Relaxed structures: Fm-3m Rh(100) on P4/mmm MnGa(110)

4 cells of Rh(100) on 1 of MnGa(110), with [001] along [1-10]; the film is strained by +3.1% and −4.0% in the plane and +0.9% along its normal. The learned potential PET-MAD placed the film on the substrate, for up to three pairs of terminations. DFT then relaxed up to 6 Å on each side of the interface, with the rest of the substrate held and the rest of the film rigid, and the same atoms of each slab alone.

The interface (Ga12Mn12Rh28), relaxed in r2SCAN+rVV10:
52
Lattice="3.9116 0 0 0 7.2831 0 0 0 36" pbc="T T F"
Mn 1.956 0 6.531
Ga 0 1.821 6.531
Mn 1.956 3.642 6.531
Ga 0 5.462 6.531
Mn 0 0 8.487
Ga 1.956 1.821 8.487
Mn 0 3.642 8.487
Ga 1.956 5.462 8.487
Mn 1.956 0 10.443
Ga 0 1.821 10.443
Mn 1.956 3.642 10.443
Ga 0 5.462 10.443
Mn 3.91 0.002 12.391
Ga 1.955 1.822 12.375
Mn 3.91 3.643 12.39
Ga 1.955 5.464 12.375
Mn 1.953 0.003 14.318
Ga 3.909 1.824 14.336
Mn 1.953 3.644 14.318
Ga 3.909 5.465 14.336
Mn 3.908 0.004 16.266
Mn 3.908 3.645 16.268
Ga 1.952 1.823 16.351
Ga 1.952 5.468 16.351
Rh 1.952 0.004 18.118
Rh 3.908 1.826 18.139
Rh 1.952 3.646 18.112
Rh 3.908 5.466 18.139
Rh 1.951 1.825 20.043
Rh 1.951 5.467 20.043
Rh 3.907 0.004 20.055
Rh 3.907 3.646 20.053
Rh 1.951 0.004 21.932
Rh 3.907 1.827 21.934
Rh 1.951 3.646 21.933
Rh 3.907 5.465 21.934
Rh 3.907 0.004 23.839
Rh 1.951 1.825 23.839
Rh 3.907 3.646 23.839
Rh 1.951 5.467 23.839
Rh 1.954 0.004 25.749
Rh 3.909 1.825 25.749
Rh 1.954 3.646 25.749
Rh 3.909 5.467 25.749
Rh 3.909 0.004 27.657
Rh 1.953 1.824 27.657
Rh 3.909 3.645 27.657
Rh 1.953 5.466 27.657
Rh 1.957 0.004 29.485
Rh 0.001 1.824 29.485
Rh 1.957 3.645 29.485
Rh 0.001 5.466 29.485

The strained slab of Fm-3m Rh(100) alone (Rh28), relaxed in r2SCAN+rVV10:
28
Lattice="3.9116 0 0 0 7.2831 0 0 0 25.6" pbc="T T F"
Rh 1.958 0.005 7.143
Rh 0.002 1.825 7.143
Rh 1.958 3.644 7.143
Rh 0.003 5.466 7.143
Rh 0 0.003 8.983
Rh 1.956 1.824 8.984
Rh 0.001 3.645 8.983
Rh 1.956 5.466 8.982
Rh 1.956 0.003 10.896
Rh 0 1.824 10.896
Rh 1.956 3.646 10.896
Rh 0 5.466 10.896
Rh 0 0.004 12.8
Rh 1.956 1.824 12.8
Rh 0 3.645 12.8
Rh 1.956 5.466 12.8
Rh 1.959 0.004 14.71
Rh 0.003 1.824 14.71
Rh 1.959 3.645 14.71
Rh 0.003 5.466 14.71
Rh 0.003 0.003 16.617
Rh 1.958 1.824 16.617
Rh 0.003 3.644 16.617
Rh 1.958 5.465 16.617
Rh 1.962 0.003 18.446
Rh 0.006 1.824 18.446
Rh 1.962 3.644 18.446
Rh 0.006 5.465 18.446
